Relaxed structures from a DFT study of these cases:
- MoCl5 adsorbed on a full inhibitor layer of acetylacetone (enol) (bound by Hacac + OH* → C5H7O2* + H2O; 2.8 per nm²) on wurtzite CoO(0001) with 5.7 bridging OH per nm² (a model of cobalt's native oxide)
- the reaction MoCl5 → MoCl4* + Cl* at a full inhibitor layer of acetylacetone (enol) (bound by Hacac + OH* → C5H7O2* + H2O; 2.8 per nm²) on wurtzite CoO(0001) with 5.7 bridging OH per nm² (a model of cobalt's native oxide)
- the reaction [C5H7O2]* + MoCl5 → Cl* + [C5H7O2]MoCl4* at a full inhibitor layer of acetylacetone (enol) (bound by Hacac + OH* → C5H7O2* + H2O; 2.8 per nm²) on wurtzite CoO(0001) with 5.7 bridging OH per nm² (a model of cobalt's native oxide)
- MoCl5 adsorbed on a full inhibitor layer of acetylacetone (enol) (bound by Hacac + OH* → C5H7O2* + H2O; 2.8 per nm²), less one molecule per cell, on wurtzite CoO(0001) with 5.7 bridging OH per nm² (a model of cobalt's native oxide)
- the reaction MoCl5 → MoCl4* + Cl* at a full inhibitor layer of acetylacetone (enol) (bound by Hacac + OH* → C5H7O2* + H2O; 2.8 per nm²), less one molecule per cell, on wurtzite CoO(0001) with 5.7 bridging OH per nm² (a model of cobalt's native oxide)
- the reaction [C5H7O2]* + MoCl5 → Cl* + [C5H7O2]MoCl4* at a full inhibitor layer of acetylacetone (enol) (bound by Hacac + OH* → C5H7O2* + H2O; 2.8 per nm²), less one molecule per cell, on wurtzite CoO(0001) with 5.7 bridging OH per nm² (a model of cobalt's native oxide)

They can include metastable forms and reference structures, such as a clean host or a free molecule. Learned potentials proposed many of the starting structures, and made any amorphous part.

A slab (C15Co48H34O59), relaxed in r2SCAN+rVV10 with the first 40 atoms held:
156
Lattice="12.7368 0 0 -6.3684 11.0304 0 0 0 25" pbc="T T F"
H 1.754 0.906 6.001
H 8.122 0.905 6.001
H 0.161 3.662 6
H 6.529 3.664 6.001
H -1.429 6.42 6.001
H 4.937 6.42 6.001
H -3.023 9.176 6.001
H 3.343 9.177 6.001
O 1.616 0.841 6.953
O 7.983 0.842 6.953
O 4.662 0.851 7.036
O 11.029 0.853 7.035
O 0.023 3.599 6.952
O 3.07 3.609 7.035
O 6.391 3.6 6.953
O 9.437 3.61 7.036
O -1.568 6.356 6.953
O 1.477 6.366 7.035
O 4.799 6.357 6.953
O 7.845 6.368 7.035
O -3.161 9.113 6.953
O -0.115 9.124 7.035
O 3.206 9.114 6.953
O 6.253 9.125 7.036
Co -0.131 1.685 7.573
Co 6.237 1.686 7.574
Co -1.722 4.443 7.574
Co 4.645 4.444 7.574
Co -3.314 7.199 7.574
Co 3.053 7.201 7.574
Co -4.906 9.958 7.574
Co 1.461 9.959 7.574
Co 3.227 1.888 7.74
Co 9.595 1.89 7.74
Co 1.635 4.645 7.739
Co 8.002 4.647 7.74
Co 0.044 7.403 7.741
Co 6.411 7.405 7.739
Co -1.549 10.16 7.74
Co 4.818 10.162 7.739
O 6.371 1.8 9.544
O -0.07 1.919 9.504
O -1.671 4.642 9.508
O 4.758 4.552 9.524
O 3.123 7.344 9.53
O -3.276 7.391 9.518
O 1.53 10.099 9.525
O -4.856 10.191 9.501
O 3.249 1.792 9.698
O 9.53 1.869 9.696
O 1.627 4.552 9.707
O 7.939 4.658 9.691
O 0.017 7.272 9.693
O 6.34 7.407 9.689
O -1.577 10.076 9.685
O 4.728 10.145 9.69
Co 1.513 1 10.139
Co 4.725 6.41 10.117
Co -3.282 9.237 10.129
Co 6.362 3.647 10.183
Co -0.096 3.744 10.2
Co -1.696 6.464 10.19
Co 3.107 9.185 10.194
Co 7.952 0.876 10.252
Co 11.148 0.98 10.337
Co 0.009 9.13 10.318
Co 6.351 9.269 10.323
Co 4.836 0.874 10.373
Co 3.221 3.633 10.354
Co 9.535 3.731 10.36
Co 1.614 6.391 10.386
Co 7.929 6.494 10.394
O 4.754 6.287 12.047
O -3.36 9.34 12.042
O 1.455 1.123 12.053
O 6.438 3.553 12.126
O -0.194 3.839 12.117
O -1.823 6.524 12.108
O 3.12 9.113 12.128
O 8.093 0.738 12.198
O 11.197 0.967 12.29
O 9.485 3.755 12.286
O 0.023 8.993 12.267
O 6.381 9.337 12.295
O 4.917 0.772 12.379
O 3.276 3.53 12.352
O 1.678 6.294 12.394
O 7.842 6.563 12.359
Co 3.19 1.632 12.846
Co 6.538 1.739 12.771
Co 4.872 4.507 12.752
Co -0.09 7.116 12.849
Co 3.275 7.313 12.781
Co 6.199 7.449 12.793
Co -4.804 10.366 12.816
Co -0.041 2.045 12.907
Co 1.547 4.387 12.863
Co -3.283 7.564 12.865
Co -1.63 9.878 12.862
Co 4.676 10.121 12.868
Co 9.548 1.848 12.987
Co 7.876 4.612 13.03
Co -1.715 4.758 12.994
Co 1.588 9.975 12.998
O 4.712 8.05 14.047
O 2.56 0.344 14.239
O 7.788 2.328 14.277
O 1.033 3.072 14.272
O 6.058 4.955 14.307
O -0.604 5.852 14.312
O -2.299 8.637 14.264
O 3.366 10.704 14.344
O 10.558 2.67 14.547
O 8.821 5.345 14.65
H 1.691 2.549 14.745
H 0.08 5.348 14.77
H -1.645 8.182 14.806
O 0.78 9.723 14.79
H -3.21 10.836 14.77
H 4.703 7.996 15.004
H 3.909 5.937 15.423
C 5.983 5.446 15.491
C 7.818 2.294 15.56
C 3.534 10.435 15.582
H 11.712 0.531 15.688
C 8.433 5.874 15.729
C 10.247 2.808 15.769
H 6.233 0.946 15.943
H 5.743 2.629 15.852
H 5.563 9.834 15.876
C 1.232 9.576 15.967
C 4.618 5.469 16.113
H -2.272 6.365 16.137
C 4.909 10.67 16.145
C 6.522 1.962 16.232
C 7.093 5.915 16.184
C 8.968 2.554 16.302
H 4.272 4.441 16.264
H -0.454 2.818 16.409
C 2.528 9.906 16.396
H -1.267 4.363 16.499
C -3.249 6.5 16.6
H 0.055 7.942 16.639
C -1.399 3.291 16.679
H -3.449 7.569 16.713
C 0.263 8.972 16.948
H -0.685 9.512 16.9
H 4.601 5.988 17.07
H 6.925 6.343 17.164
H 4.901 10.769 17.23
H 6.576 2.031 17.316
H 8.863 2.588 17.379
H 2.767 9.735 17.437
H -3.262 6.051 17.596
H -1.632 3.138 17.732
H 0.635 8.969 17.971

A slab (C15Cl5Co48H34MoO59, net moment 3 μB), relaxed in r2SCAN+rVV10 with the first 40 atoms held:
162
Lattice="12.7368 0 0 -6.3684 11.0304 0 0 0 27.5" pbc="T T F"
H 1.754 0.906 6
H 8.122 0.905 6.001
H 0.161 3.662 6
H 6.529 3.664 6.001
H -1.429 6.42 6.001
H 4.937 6.42 6
H -3.023 9.176 6.001
H 3.343 9.177 6.001
O 1.616 0.841 6.953
O 7.983 0.842 6.953
O 4.662 0.851 7.036
O 11.029 0.853 7.035
O 0.023 3.599 6.952
O 3.07 3.609 7.035
O 6.391 3.6 6.953
O 9.437 3.61 7.036
O -1.568 6.356 6.953
O 1.477 6.366 7.035
O 4.799 6.357 6.953
O 7.845 6.368 7.035
O -3.161 9.113 6.953
O -0.115 9.124 7.035
O 3.206 9.114 6.953
O 6.253 9.125 7.036
Co -0.131 1.685 7.573
Co 6.237 1.686 7.574
Co -1.722 4.443 7.574
Co 4.645 4.444 7.574
Co -3.314 7.199 7.574
Co 3.053 7.201 7.574
Co -4.906 9.958 7.574
Co 1.461 9.959 7.574
Co 3.227 1.888 7.74
Co 9.595 1.89 7.74
Co 1.635 4.645 7.739
Co 8.002 4.647 7.74
Co 0.044 7.403 7.741
Co 6.411 7.405 7.739
Co -1.549 10.16 7.74
Co 4.818 10.162 7.739
O -0.099 1.842 9.54
O 6.327 1.837 9.531
O -1.663 4.591 9.537
O 4.764 4.588 9.539
O 3.159 7.318 9.543
O -3.264 7.389 9.505
O 1.531 10.088 9.537
O -4.831 10.194 9.505
O 3.182 1.734 9.688
O 9.508 1.866 9.691
O 1.532 4.52 9.661
O 7.939 4.625 9.703
O -0.044 7.34 9.663
O 6.297 7.342 9.696
O -1.556 10.089 9.662
O 4.707 10.074 9.663
Co -1.693 6.444 10.121
Co -3.243 9.249 10.126
Co 7.898 0.895 10.237
Co 3.18 3.619 10.197
Co 1.563 6.395 10.229
Co 3.093 9.159 10.225
Co 11.083 0.891 10.314
Co 1.482 0.963 10.266
Co 6.333 3.647 10.256
Co -0.108 3.656 10.261
Co 4.706 6.387 10.307
Co 7.926 6.483 10.346
Co 6.361 9.226 10.261
Co 4.811 0.871 10.376
Co 9.52 3.7 10.405
Co -0.007 9.176 10.401
O -1.753 6.463 12.003
O -3.211 9.325 12.012
O 7.937 0.809 12.145
O 3.189 3.536 12.128
O 3.105 9.092 12.137
O 11.001 0.735 12.249
O 1.374 1.138 12.236
O 6.417 3.613 12.21
O -0.083 3.68 12.222
O 1.534 6.272 12.155
O 6.478 9.328 12.178
O 4.912 0.815 12.288
O 4.729 6.301 12.3
O 7.933 6.601 12.316
O -0.006 9.026 12.32
O 9.502 3.749 12.365
Co -3.154 7.566 12.749
Co 1.613 4.436 12.801
Co 4.781 4.447 12.837
Co 3.091 7.272 12.795
Co -4.718 10.308 12.751
Co 3.194 1.71 12.867
Co -0.298 1.869 12.852
Co -1.622 4.726 12.874
Co 7.888 4.709 12.894
Co -0.06 7.157 12.935
Co 6.258 7.48 12.879
Co 9.453 1.736 13.015
Co 6.455 1.766 13.011
Co 4.709 9.937 12.992
Co 1.548 10.005 12.978
Co -1.627 10 13.225
O -3.331 10.994 14.012
O 5.222 8.48 14.212
O 10.975 2.367 14.291
O -0.746 5.838 14.263
O -2.159 8.334 14.251
O 2.959 10.705 14.327
O 8 2.308 14.404
O 0.123 10.696 14.4
Cl 4.604 2.783 14.641
O 6.935 5.314 14.571
O 2.117 4.627 14.723
H -1.603 7.698 14.723
Cl 1.971 7.687 14.796
H 4.592 8.053 14.805
H 2.853 0.241 14.921
H 1.919 5.567 14.933
H -0.195 5.5 14.976
H 9.387 5.7 15.075
C 10.776 2.887 15.455
C 8.256 2.668 15.612
H 0.071 3.501 15.567
C 7.315 5.997 15.572
H -3.773 7.35 15.568
C 2.824 10.693 15.607
C 0.322 10.638 15.673
C 8.771 6.288 15.757
H 11.249 0.165 15.905
O 4.45 5.439 16.021
C 9.533 2.991 16.075
C -0.785 3.36 16.22
H -1.517 9.712 16.184
Mo 3.121 3.933 16.347
C 1.59 10.673 16.263
H 4.865 0.417 16.421
Cl 2.025 1.817 16.424
H 6.572 3.709 16.381
C 4.084 10.651 16.415
H 6.434 1.983 16.493
H 4.418 9.612 16.498
C -0.897 10.542 16.534
C 7.139 2.801 16.586
C 6.449 6.532 16.557
H -1.011 4.28 16.757
H 9.081 6.083 16.783
C 5.107 6.265 16.772
H -0.491 2.62 16.969
H 9.572 3.36 17.091
H 6.92 7.196 17.27
H 1.619 10.639 17.344
H 10.307 0.016 17.419
H 3.459 7.362 17.535
H 7.502 2.847 17.61
H -0.654 10.414 17.586
Cl 1.574 5.095 17.66
C 4.39 6.924 17.903
Cl 4.427 3.316 18.195
H 5.004 7.682 18.383
H 4.101 6.168 18.637
